Relaxed point defects in InSe (P63/mmc)

Each is one defect in a periodic cell, named by the atoms that it adds and removes. Nearby atoms may have rearranged, and its site needn't be the most stable one. Unless it was free, the lattice is the bulk crystal's, which may come from another functional.

One In vacancy (In35Se36), relaxed in LDA:
71
Lattice="-11.9 0 0 5.95 -10.3057 0 0 0 16.4576" pbc="T T T"
Se 0 -9.177 1.434
Se -7.919 -2.282 1.434
Se -3.981 -2.282 1.434
Se -1.98 -5.723 1.457
Se 1.98 -5.723 1.457
Se 0 -2.294 1.457
Se -4.246 -9 2.031
Se 4.246 -9 2.031
Se -5.95 -6.047 2.031
In -1.952 -8.007 2.747
In 1.952 -8.007 2.747
In -7.957 -4.557 2.747
In -3.943 -4.557 2.747
In 0 -4.58 2.731
In -9.908 -1.177 2.747
In -1.992 -1.177 2.747
In -5.95 -1.145 2.73
In -5.95 -8.016 4.116
In -1.952 -8.007 5.482
In 1.952 -8.007 5.482
In -7.957 -4.557 5.482
In -3.943 -4.557 5.482
In 0 -4.58 5.493
In -9.908 -1.177 5.482
In -1.992 -1.177 5.482
In -5.95 -1.145 5.495
Se -4.245 -9 6.201
Se 4.245 -9 6.201
Se -5.95 -6.046 6.201
Se 0 -9.179 6.793
Se -1.978 -5.722 6.77
Se 1.978 -5.722 6.77
Se -7.918 -2.281 6.793
Se -3.982 -2.281 6.793
Se 0 -2.296 6.77
Se -5.95 -8.016 9.649
Se -1.987 -8.019 9.701
Se 1.987 -8.019 9.701
Se -7.928 -4.582 9.701
Se -3.972 -4.582 9.701
Se 0 -4.58 9.708
Se -9.916 -1.14 9.701
Se -5.95 -1.145 9.703
Se -1.984 -1.14 9.701
In 0 -9.16 10.969
In -3.989 -9.148 10.966
In 3.989 -9.148 10.966
In -5.95 -5.751 10.966
In -1.989 -5.729 10.967
In 1.989 -5.729 10.967
In -7.934 -2.291 10.969
In -3.966 -2.291 10.969
In 0 -2.283 10.967
In 0 -9.159 13.718
In -3.989 -9.148 13.721
In 3.989 -9.148 13.721
In -5.95 -5.752 13.721
In -1.99 -5.729 13.719
In 1.99 -5.729 13.719
In -7.935 -2.291 13.718
In -3.965 -2.291 13.718
In 0 -2.283 13.719
Se -5.95 -8.016 15.039
Se -1.988 -8.019 14.987
Se 1.988 -8.019 14.987
Se -7.928 -4.583 14.987
Se -3.972 -4.583 14.987
Se 0 -4.58 14.977
Se -9.916 -1.14 14.987
Se -5.95 -1.145 14.983
Se -1.984 -1.14 14.987
